Relaxed structures from a DFT study of the reaction Ge2H6(g) + H* → GeH3* + GeH4(g) (exchange with a surface group; the two bonds swap partners) at a surface Si atom on H-covered Si(001)-2×1, strained by −3.0% in its plane

They can include metastable forms and reference structures, such as a clean host or a free molecule. Learned potentials proposed many of the starting structures, and made any amorphous part.

A slab (Ge2H54Si112), relaxed in r2SCAN+rVV10 with the first 64 atoms held:
168
Lattice="14.9135 0 0 0 14.9135 0 0 0 27.5" pbc="T T F"
H 1.864 0.753 6
H 5.593 0.753 6
H 9.321 0.753 6
H 13.049 0.753 6
H 1.864 2.975 6
H 5.593 2.975 6
H 9.321 2.975 6
H 13.049 2.975 6
H 1.864 4.482 6
H 5.593 4.482 6
H 9.321 4.482 6
H 13.049 4.482 6
H 1.864 6.704 6
H 5.593 6.704 6
H 9.321 6.704 6
H 13.049 6.704 6
H 1.864 8.21 6
H 5.593 8.21 6
H 9.321 8.21 6
H 13.049 8.21 6
H 1.864 10.432 6
H 5.593 10.432 6
H 9.321 10.432 6
H 13.049 10.432 6
H 1.864 11.938 6
H 5.593 11.938 6
H 9.321 11.938 6
H 13.049 11.938 6
H 1.864 14.16 6
H 5.593 14.16 6
H 9.321 14.16 6
H 13.049 14.16 6
Si 1.864 1.864 6.993
Si 5.593 1.864 6.993
Si 9.321 1.864 6.993
Si 13.049 1.864 6.993
Si 1.864 5.593 6.993
Si 5.593 5.593 6.993
Si 9.321 5.593 6.993
Si 13.049 5.593 6.993
Si 1.864 9.321 6.993
Si 5.593 9.321 6.993
Si 9.321 9.321 6.993
Si 13.049 9.321 6.993
Si 1.864 13.049 6.993
Si 5.593 13.049 6.993
Si 9.321 13.049 6.993
Si 13.049 13.049 6.993
Si 0 1.864 8.38
Si 3.728 1.864 8.38
Si 7.457 1.864 8.38
Si 11.185 1.864 8.38
Si 0 5.593 8.38
Si 3.728 5.593 8.38
Si 7.457 5.593 8.38
Si 11.185 5.593 8.38
Si 0 9.321 8.38
Si 3.728 9.321 8.38
Si 7.457 9.321 8.38
Si 11.185 9.321 8.38
Si 0 13.049 8.38
Si 3.728 13.049 8.38
Si 7.457 13.049 8.38
Si 11.185 13.049 8.38
Si 3.761 0 9.768
Si 7.424 0 9.768
Si 11.216 0 9.766
Si 14.882 0 9.766
Si 3.762 3.729 9.769
Si 7.423 3.729 9.769
Si 11.214 3.727 9.765
Si 14.884 3.728 9.765
Si 3.762 7.457 9.77
Si 7.423 7.457 9.77
Si 11.214 7.457 9.767
Si 14.885 7.457 9.767
Si 3.762 11.185 9.769
Si 7.423 11.185 9.769
Si 11.214 11.186 9.765
Si 14.884 11.186 9.765
Si 1.864 0 11.081
Si 9.321 0 11.081
Si 1.865 3.728 11.082
Si 9.319 3.728 11.082
Si 1.866 7.457 11.086
Si 9.319 7.457 11.086
Si 1.866 11.185 11.082
Si 9.319 11.185 11.082
Si 5.593 0 11.232
Si 13.049 0 11.226
Si 5.593 3.732 11.236
Si 13.049 3.722 11.219
Si 5.593 7.457 11.237
Si 13.049 7.457 11.223
Si 5.593 11.181 11.237
Si 13.049 11.191 11.219
Si 1.864 1.864 12.435
Si 9.321 1.864 12.434
Si 1.867 5.591 12.438
Si 9.318 5.59 12.438
Si 1.867 9.323 12.439
Si 9.318 9.323 12.438
Si 1.864 13.05 12.434
Si 9.321 13.05 12.435
Si 13.05 1.863 12.649
Si 13.049 5.585 12.635
Si 13.049 9.329 12.635
Si 13.049 13.051 12.648
Si 5.593 1.865 12.656
Si 5.593 5.596 12.667
Si 5.592 9.317 12.668
Si 5.593 13.048 12.656
Si 0.088 1.863 13.937
Si 3.637 1.864 13.94
Si 7.549 1.864 13.94
Si 11.098 1.863 13.936
Si 0.08 5.584 13.927
Si 11.105 5.584 13.926
Si 0.079 9.329 13.926
Si 11.105 9.329 13.926
Si 3.636 13.049 13.94
Si 7.548 13.049 13.94
Si 0.087 13.051 13.936
Si 11.098 13.051 13.936
Si 3.635 5.592 13.953
Si 7.55 5.591 13.955
Si 3.635 9.323 13.956
Si 7.55 9.322 13.954
Si 0.664 0 15.203
Si 3.059 0 15.204
Si 8.126 0 15.204
Si 10.521 0 15.202
Si 0.659 3.728 15.202
Si 3.053 3.723 15.209
Si 8.133 3.723 15.211
Si 10.528 3.727 15.201
Si 0.625 7.457 15.184
Si 3.01 7.456 15.195
Si 8.174 7.457 15.195
Si 10.56 7.457 15.184
Si 0.657 11.186 15.201
Si 3.051 11.191 15.211
Si 8.133 11.19 15.21
Si 10.527 11.186 15.202
H 3.638 -0.001 16.58
H 7.548 0.001 16.58
H 11.102 0.001 16.577
H 0.08 3.731 16.577
H 3.622 3.712 16.588
H 7.565 3.707 16.59
H 11.111 3.73 16.575
H 0.055 7.456 16.563
H 3.513 7.451 16.598
H 7.672 7.461 16.598
H 11.131 7.458 16.563
H 0.073 11.184 16.575
H 3.619 11.207 16.59
H 7.564 11.203 16.589
H 11.11 11.183 16.576
H 0.083 14.912 16.577
H 5.592 5.713 16.749
H 5.593 9.188 16.747
Ge 5.576 6.244 18.179
Ge 5.619 8.655 18.178
H 4.315 5.721 18.861
H 6.799 5.684 18.902
H 4.402 9.215 18.911
H 6.885 9.174 18.854

A slab (Ge2H54Si112), relaxed in r2SCAN+rVV10 with the first 64 atoms held:
168
Lattice="14.9135 0 0 0 14.9135 0 0 0 27.5" pbc="T T F"
H 1.864 0.753 6
H 5.593 0.753 6
H 9.321 0.753 6
H 13.049 0.753 6
H 1.864 2.975 6
H 5.593 2.975 6
H 9.321 2.975 6
H 13.049 2.975 6
H 1.864 4.482 6
H 5.593 4.482 6
H 9.321 4.482 6
H 13.049 4.482 6
H 1.864 6.704 6
H 5.593 6.704 6
H 9.321 6.704 6
H 13.049 6.704 6
H 1.864 8.21 6
H 5.593 8.21 6
H 9.321 8.21 6
H 13.049 8.21 6
H 1.864 10.432 6
H 5.593 10.432 6
H 9.321 10.432 6
H 13.049 10.432 6
H 1.864 11.938 6
H 5.593 11.938 6
H 9.321 11.938 6
H 13.049 11.938 6
H 1.864 14.16 6
H 5.593 14.16 6
H 9.321 14.16 6
H 13.049 14.16 6
Si 1.864 1.864 6.993
Si 5.593 1.864 6.993
Si 9.321 1.864 6.993
Si 13.049 1.864 6.993
Si 1.864 5.593 6.993
Si 5.593 5.593 6.993
Si 9.321 5.593 6.993
Si 13.049 5.593 6.993
Si 1.864 9.321 6.993
Si 5.593 9.321 6.993
Si 9.321 9.321 6.993
Si 13.049 9.321 6.993
Si 1.864 13.049 6.993
Si 5.593 13.049 6.993
Si 9.321 13.049 6.993
Si 13.049 13.049 6.993
Si 0 1.864 8.38
Si 3.728 1.864 8.38
Si 7.457 1.864 8.38
Si 11.185 1.864 8.38
Si 0 5.593 8.38
Si 3.728 5.593 8.38
Si 7.457 5.593 8.38
Si 11.185 5.593 8.38
Si 0 9.321 8.38
Si 3.728 9.321 8.38
Si 7.457 9.321 8.38
Si 11.185 9.321 8.38
Si 0 13.049 8.38
Si 3.728 13.049 8.38
Si 7.457 13.049 8.38
Si 11.185 13.049 8.38
Si 3.76 0 9.768
Si 7.425 0 9.767
Si 11.217 0 9.767
Si 14.882 0 9.767
Si 3.76 3.728 9.767
Si 7.425 3.728 9.767
Si 11.217 3.728 9.767
Si 14.882 3.729 9.767
Si 3.76 7.457 9.768
Si 7.426 7.457 9.768
Si 11.217 7.457 9.768
Si 14.882 7.457 9.768
Si 3.76 11.185 9.768
Si 7.425 11.185 9.767
Si 11.217 11.185 9.767
Si 14.882 11.185 9.767
Si 1.864 0 11.082
Si 9.321 0 11.081
Si 1.864 3.729 11.082
Si 9.321 3.727 11.08
Si 1.864 7.457 11.082
Si 9.321 7.457 11.084
Si 1.864 11.185 11.082
Si 9.321 11.186 11.081
Si 5.593 0 11.229
Si 13.05 0 11.229
Si 5.593 3.728 11.228
Si 13.05 3.728 11.229
Si 5.593 7.457 11.23
Si 13.049 7.457 11.23
Si 5.592 11.185 11.229
Si 13.05 11.185 11.229
Si 1.864 1.864 12.435
Si 9.321 1.864 12.434
Si 1.864 5.593 12.436
Si 9.321 5.59 12.434
Si 1.864 9.321 12.436
Si 9.32 9.323 12.435
Si 1.864 13.049 12.436
Si 9.321 13.05 12.434
Si 5.593 1.864 12.652
Si 13.049 1.864 12.652
Si 5.593 5.592 12.653
Si 13.049 5.592 12.653
Si 5.593 9.322 12.653
Si 13.049 9.322 12.653
Si 5.593 13.049 12.652
Si 13.049 13.049 12.652
Si 0.089 1.864 13.939
Si 3.639 1.864 13.939
Si 7.547 1.864 13.938
Si 11.095 1.865 13.938
Si 0.089 5.592 13.94
Si 3.639 5.592 13.94
Si 7.547 5.589 13.938
Si 11.096 5.59 13.939
Si 0.089 9.32 13.939
Si 3.639 9.321 13.94
Si 7.546 9.324 13.94
Si 11.095 9.324 13.939
Si 0.089 13.049 13.939
Si 3.639 13.049 13.939
Si 7.547 13.048 13.938
Si 11.095 13.049 13.937
Si 0.667 0 15.203
Si 3.062 0 15.203
Si 8.123 -0.001 15.202
Si 10.519 0 15.202
Si 0.666 3.728 15.204
Si 3.061 3.728 15.204
Si 8.124 3.726 15.207
Si 10.52 3.727 15.207
Si 0.666 7.456 15.205
Si 3.062 7.457 15.204
Si 8.122 7.456 15.199
Si 10.52 7.457 15.198
Si 0.666 11.185 15.204
Si 3.062 11.185 15.204
Si 8.123 11.187 15.208
Si 10.519 11.188 15.206
H 0.087 -0.001 16.578
H 3.641 0.001 16.579
H 7.544 -0.001 16.578
H 11.098 0 16.577
H 0.086 3.728 16.579
H 3.64 3.728 16.58
H 7.537 3.72 16.579
H 11.106 3.721 16.579
H 0.086 7.455 16.58
H 3.641 7.457 16.58
H 7.522 7.451 16.565
H 11.122 7.46 16.563
H 0.087 11.185 16.579
H 3.64 11.186 16.579
H 7.537 11.195 16.58
H 11.108 11.194 16.577
H 9.22 5.578 17.847
H 9.417 9.336 17.805
Ge 9.72 6.331 19.076
H 11.243 6.273 19.087
Ge 8.955 8.607 19.064
H 7.433 8.664 19.119
H 9.197 5.622 20.321
H 9.514 9.344 20.277

A slab (Ge2H54Si112), relaxed in r2SCAN+rVV10 with the first 64 atoms held:
168
Lattice="14.9135 0 0 0 14.9135 0 0 0 27.5" pbc="T T F"
H 1.864 0.753 6
H 5.593 0.753 6
H 9.321 0.753 6
H 13.049 0.753 6
H 1.864 2.975 6
H 5.593 2.975 6
H 9.321 2.975 6
H 13.049 2.975 6
H 1.864 4.482 6
H 5.593 4.482 6
H 9.321 4.482 6
H 13.049 4.482 6
H 1.864 6.704 6
H 5.593 6.704 6
H 9.321 6.704 6
H 13.049 6.704 6
H 1.864 8.21 6
H 5.593 8.21 6
H 9.321 8.21 6
H 13.049 8.21 6
H 1.864 10.432 6
H 5.593 10.432 6
H 9.321 10.432 6
H 13.049 10.432 6
H 1.864 11.938 6
H 5.593 11.938 6
H 9.321 11.938 6
H 13.049 11.938 6
H 1.864 14.16 6
H 5.593 14.16 6
H 9.321 14.16 6
H 13.049 14.16 6
Si 1.864 1.864 6.993
Si 5.593 1.864 6.993
Si 9.321 1.864 6.993
Si 13.049 1.864 6.993
Si 1.864 5.593 6.993
Si 5.593 5.593 6.993
Si 9.321 5.593 6.993
Si 13.049 5.593 6.993
Si 1.864 9.321 6.993
Si 5.593 9.321 6.993
Si 9.321 9.321 6.993
Si 13.049 9.321 6.993
Si 1.864 13.049 6.993
Si 5.593 13.049 6.993
Si 9.321 13.049 6.993
Si 13.049 13.049 6.993
Si 0 1.864 8.38
Si 3.728 1.864 8.38
Si 7.457 1.864 8.38
Si 11.185 1.864 8.38
Si 0 5.593 8.38
Si 3.728 5.593 8.38
Si 7.457 5.593 8.38
Si 11.185 5.593 8.38
Si 0 9.321 8.38
Si 3.728 9.321 8.38
Si 7.457 9.321 8.38
Si 11.185 9.321 8.38
Si 0 13.049 8.38
Si 3.728 13.049 8.38
Si 7.457 13.049 8.38
Si 11.185 13.049 8.38
Si 3.76 0 9.768
Si 7.425 0 9.767
Si 11.217 0 9.767
Si 14.882 0 9.767
Si 3.76 3.728 9.768
Si 7.425 3.729 9.768
Si 11.217 3.728 9.767
Si 14.882 3.729 9.768
Si 3.76 7.457 9.768
Si 7.426 7.457 9.768
Si 11.216 7.456 9.768
Si 14.881 7.457 9.768
Si 3.76 11.185 9.767
Si 7.424 11.185 9.767
Si 11.217 11.185 9.767
Si 14.882 11.185 9.768
Si 1.864 0 11.082
Si 9.321 -0.001 11.081
Si 1.864 3.728 11.082
Si 9.321 3.728 11.081
Si 1.864 7.457 11.082
Si 9.321 7.455 11.084
Si 1.864 11.185 11.082
Si 9.321 11.186 11.08
Si 5.592 0 11.229
Si 13.049 0 11.229
Si 5.592 3.728 11.229
Si 13.049 3.729 11.229
Si 5.593 7.456 11.23
Si 13.049 7.456 11.23
Si 5.592 11.186 11.228
Si 13.05 11.185 11.229
Si 1.864 1.864 12.436
Si 9.321 1.863 12.433
Si 1.864 5.593 12.436
Si 9.322 5.59 12.438
Si 1.864 9.321 12.436
Si 9.321 9.323 12.433
Si 1.864 13.049 12.436
Si 9.321 13.049 12.435
Si 5.592 1.864 12.652
Si 13.05 1.864 12.652
Si 5.593 5.592 12.653
Si 13.048 5.592 12.655
Si 5.592 9.322 12.651
Si 13.05 9.321 12.652
Si 5.593 13.049 12.653
Si 13.049 13.049 12.653
Si 0.089 1.864 13.94
Si 3.639 1.864 13.939
Si 7.547 1.864 13.936
Si 11.095 1.864 13.936
Si 0.089 5.592 13.94
Si 3.639 5.592 13.94
Si 7.546 5.589 13.942
Si 11.095 5.59 13.945
Si 0.089 9.321 13.94
Si 3.639 9.321 13.94
Si 7.546 9.324 13.936
Si 11.095 9.323 13.937
Si 0.089 13.049 13.939
Si 3.639 13.049 13.939
Si 7.546 13.048 13.939
Si 11.095 13.048 13.939
Si 0.666 0 15.204
Si 3.062 0 15.204
Si 8.123 0 15.202
Si 10.518 0 15.202
Si 0.666 3.728 15.204
Si 3.062 3.728 15.204
Si 8.123 3.723 15.208
Si 10.52 3.723 15.208
Si 0.666 7.456 15.205
Si 3.062 7.457 15.204
Si 8.12 7.459 15.198
Si 10.518 7.459 15.201
Si 0.666 11.185 15.204
Si 3.062 11.185 15.204
Si 8.122 11.185 15.207
Si 10.518 11.186 15.206
H 0.088 -0.001 16.579
H 3.641 0 16.579
H 7.544 0.002 16.578
H 11.097 0.002 16.577
H 0.087 3.728 16.58
H 3.641 3.729 16.58
H 7.536 3.713 16.58
H 11.107 3.711 16.58
H 0.088 7.456 16.58
H 3.642 7.457 16.579
H 7.515 7.463 16.562
H 11.116 7.467 16.569
H 0.087 11.185 16.58
H 3.641 11.186 16.58
H 7.538 11.186 16.58
H 11.104 11.189 16.579
H 9.215 5.579 17.71
H 9.4 9.307 17.894
Ge 9.61 6.234 19.03
Ge 8.9 8.527 19.107
H 7.378 8.614 19.141
H 11.124 6.135 19.177
H 8.96 5.452 20.168
H 9.455 9.195 20.362

A slab (GeH50Si112), relaxed in r2SCAN+rVV10 with the first 64 atoms held:
163
Lattice="14.9135 0 0 0 14.9135 0 0 0 27.5" pbc="T T F"
H 1.864 0.753 6
H 5.593 0.753 6
H 9.321 0.753 6
H 13.049 0.753 6
H 1.864 2.975 6
H 5.593 2.975 6
H 9.321 2.975 6
H 13.049 2.975 6
H 1.864 4.482 6
H 5.593 4.482 6
H 9.321 4.482 6
H 13.049 4.482 6
H 1.864 6.704 6
H 5.593 6.704 6
H 9.321 6.704 6
H 13.049 6.704 6
H 1.864 8.21 6
H 5.593 8.21 6
H 9.321 8.21 6
H 13.049 8.21 6
H 1.864 10.432 6
H 5.593 10.432 6
H 9.321 10.432 6
H 13.049 10.432 6
H 1.864 11.938 6
H 5.593 11.938 6
H 9.321 11.938 6
H 13.049 11.938 6
H 1.864 14.16 6
H 5.593 14.16 6
H 9.321 14.16 6
H 13.049 14.16 6
Si 1.864 1.864 6.993
Si 5.593 1.864 6.993
Si 9.321 1.864 6.993
Si 13.049 1.864 6.993
Si 1.864 5.593 6.993
Si 5.593 5.593 6.993
Si 9.321 5.593 6.993
Si 13.049 5.593 6.993
Si 1.864 9.321 6.993
Si 5.593 9.321 6.993
Si 9.321 9.321 6.993
Si 13.049 9.321 6.993
Si 1.864 13.049 6.993
Si 5.593 13.049 6.993
Si 9.321 13.049 6.993
Si 13.049 13.049 6.993
Si 0 1.864 8.38
Si 3.728 1.864 8.38
Si 7.457 1.864 8.38
Si 11.185 1.864 8.38
Si 0 5.593 8.38
Si 3.728 5.593 8.38
Si 7.457 5.593 8.38
Si 11.185 5.593 8.38
Si 0 9.321 8.38
Si 3.728 9.321 8.38
Si 7.457 9.321 8.38
Si 11.185 9.321 8.38
Si 0 13.049 8.38
Si 3.728 13.049 8.38
Si 7.457 13.049 8.38
Si 11.185 13.049 8.38
Si 3.761 0 9.768
Si 7.425 0 9.768
Si 11.216 0 9.768
Si 14.882 0 9.768
Si 3.762 3.729 9.767
Si 7.426 3.728 9.768
Si 11.219 3.727 9.765
Si 14.884 3.729 9.768
Si 3.76 7.457 9.768
Si 7.424 7.457 9.768
Si 11.218 7.458 9.767
Si 14.882 7.457 9.768
Si 3.761 11.185 9.768
Si 7.425 11.185 9.768
Si 11.214 11.185 9.767
Si 14.881 11.186 9.768
Si 1.865 0.001 11.082
Si 9.321 0 11.082
Si 1.867 3.731 11.083
Si 9.324 3.723 11.077
Si 1.865 7.457 11.082
Si 9.321 7.457 11.079
Si 1.863 11.187 11.081
Si 9.32 11.184 11.083
Si 5.592 0.001 11.23
Si 13.05 0.001 11.228
Si 5.593 3.728 11.229
Si 13.05 3.729 11.229
Si 5.592 7.456 11.23
Si 13.049 7.457 11.229
Si 5.593 11.185 11.231
Si 13.047 11.187 11.228
Si 1.865 1.865 12.435
Si 9.32 1.863 12.437
Si 1.867 5.594 12.438
Si 9.328 5.589 12.423
Si 1.86 9.322 12.434
Si 9.315 9.319 12.437
Si 1.864 13.05 12.436
Si 9.321 13.049 12.435
Si 5.592 1.865 12.654
Si 13.05 1.864 12.652
Si 5.594 5.592 12.654
Si 13.049 5.592 12.652
Si 5.589 9.32 12.654
Si 13.045 9.322 12.651
Si 5.592 13.049 12.653
Si 13.049 13.05 12.651
Si 0.089 1.865 13.938
Si 3.638 1.866 13.94
Si 7.545 1.864 13.941
Si 11.095 1.864 13.94
Si 0.089 5.592 13.938
Si 3.641 5.596 13.946
Si 7.556 5.595 13.922
Si 11.095 5.593 13.937
Si 0.084 9.325 13.935
Si 3.635 9.322 13.938
Si 7.541 9.317 13.944
Si 11.09 9.321 13.939
Si 3.638 13.049 13.939
Si 7.546 13.048 13.939
Si 11.095 13.048 13.938
Si 0.09 13.05 13.939
Si 0.666 0.001 15.204
Si 3.061 0.001 15.203
Si 10.519 -0.001 15.203
Si 0.666 3.729 15.204
Si 3.061 3.73 15.207
Si 8.124 3.734 15.197
Si 10.519 3.729 15.202
Si 0.657 7.459 15.199
Si 3.051 7.462 15.205
Si 8.113 7.45 15.212
Si 10.509 7.456 15.201
Si 0.666 11.186 15.203
Si 3.061 11.185 15.204
Si 8.12 11.186 15.205
Si 10.516 11.184 15.204
Si 8.123 14.912 15.204
H 0.087 0.002 16.579
H 3.64 0 16.579
H 11.097 0.001 16.578
H 0.086 3.729 16.579
H 3.642 3.729 16.582
H 7.545 3.742 16.573
H 11.096 3.731 16.579
H 0.08 7.458 16.575
H 3.615 7.472 16.586
H 11.083 7.454 16.579
H 0.086 11.186 16.578
H 3.642 11.184 16.579
H 7.543 11.197 16.581
H 11.093 11.181 16.58
H 7.544 14.909 16.579
H 5.913 6.389 17.308
Ge 7.132 7.307 17.372
H 6.679 8.671 17.883
H 8.12 6.716 18.374
